Relaxed structures from a DFT study of the aqueous cleavage of the Sn-O bond of Sn(CH3)(OH)2-OSn(OH)2CH3 (a cluster model of a tin-oxo resist) by Cl⁻; 3 further explicit waters

They can include metastable forms and fragments. Learned potentials proposed many of the starting structures.

The reactants' complex (2 C, 1 Cl, 16 H, 8 O and 2 Sn atoms, charge -1, singlet), relaxed in B3LYP-D4 in a continuum of water:
29
pbc="F F F"
C -0.238 -0.525 3.884
Sn -0.686 -0.058 1.863
O -2.456 -0.747 1.269
O -0.655 1.921 1.396
O 0.615 -0.693 0.495
Sn 1.753 0.368 -0.763
C 3.603 -0.552 -1.243
O 1.88 2.168 0.106
O 0.533 0.8 -2.306
Cl -1.163 -1.636 -3.382
O -0.059 -3.043 -0.743
O -3.005 -0.053 -1.335
O -1.522 2.281 -1.219
H -0.252 -1.618 3.991
H 0.757 -0.121 4.11
H -1.005 -0.06 4.517
H -2.64 -0.529 0.318
H -0.975 2.487 2.117
H 3.383 -1.496 -1.759
H 4.163 0.13 -1.895
H 4.144 -0.734 -0.304
H 1.051 2.311 0.613
H 0.069 0.003 -2.659
H -0.42 -2.69 -1.585
H 0.184 -2.227 -0.243
H -2.552 0.826 -1.323
H -2.475 -0.584 -1.972
H -0.77 1.83 -1.678
H -1.264 2.242 -0.269

The products' complex (2 C, 1 Cl, 16 H, 8 O and 2 Sn atoms, charge -1, singlet), relaxed in B3LYP-D4 in a continuum of water:
29
pbc="F F F"
C 0.977 -3.108 -2.92
Sn 0.216 -1.502 -1.765
O -0.63 -2.133 -0.055
O -1.169 -0.371 -2.655
O 1.642 -0.197 -1.201
Sn -0.987 1.907 0.814
C -2.058 3.536 1.684
O 0.558 2.188 -0.475
O -1.263 0.005 1.48
Cl 0.9 2.001 2.696
O 2.623 -0.446 1.336
O 1.367 -2.936 1.692
O -2.087 1.445 -0.878
H 0.156 -3.811 -3.117
H 1.375 -2.702 -3.859
H 1.772 -3.595 -2.34
H -0.905 -1.35 0.495
H -1.517 0.306 -2.009
H -2.287 3.276 2.726
H -1.414 4.425 1.643
H -2.979 3.693 1.106
H 1.315 2.563 0.003
H -0.77 -0.128 2.306
H 2.301 -0.385 0.4
H 1.234 0.689 -1.004
H 0.624 -2.757 1.069
H 2.14 0.266 1.799
H -2.998 1.207 -0.648
H 1.864 -2.088 1.677

An intermediate (2 C, 1 Cl, 16 H, 8 O and 2 Sn atoms, charge -1, singlet), relaxed in B3LYP-D4 in a continuum of water:
29
pbc="F F F"
C 2.481 1.576 1.885
Sn 1.082 1.232 0.311
O 1.47 -0.011 -1.243
O -0.859 1.843 0.397
O 0.152 -0.499 1.344
Sn -1.169 -1.991 0.48
C -1.712 -2.896 2.335
O -2.149 -0.457 -0.384
O 0.503 -2.533 -0.546
Cl -2.516 -3.565 -0.995
O -0.538 2.914 -2.83
O -0.832 0.087 -2.79
O 1.433 2.878 -0.932
H 2.063 2.346 2.549
H 3.42 1.931 1.44
H 2.642 0.641 2.439
H 1.268 -0.945 -1.003
H -1.018 2.552 -0.247
H -1.43 -3.956 2.291
H -2.799 -2.795 2.453
H -1.182 -2.38 3.147
H -1.793 0.404 -0.047
H 0.282 -3.151 -1.261
H 0.772 -0.901 1.973
H -0.743 1.955 -2.879
H -1.425 -0.137 -2.035
H 0.058 0.055 -2.361
H 0.212 2.952 -2.183
H 2.327 2.852 -1.306

A reactant or product on its own (1 C, 1 Cl, 5 H, 2 O and 1 Sn atoms, singlet), relaxed in B3LYP-D4 in a continuum of water:
10
pbc="F F F"
C -0.971 1.063 -1.07
Sn 0.117 -0.318 0.115
O 2.101 -0.086 0.008
O -0.367 -0.294 2.055
Cl -0.215 -2.606 -0.518
H -2.037 0.835 -0.951
H -0.65 0.931 -2.111
H -0.736 2.072 -0.705
H 2.574 -0.693 0.602
H 0.183 -0.905 2.575
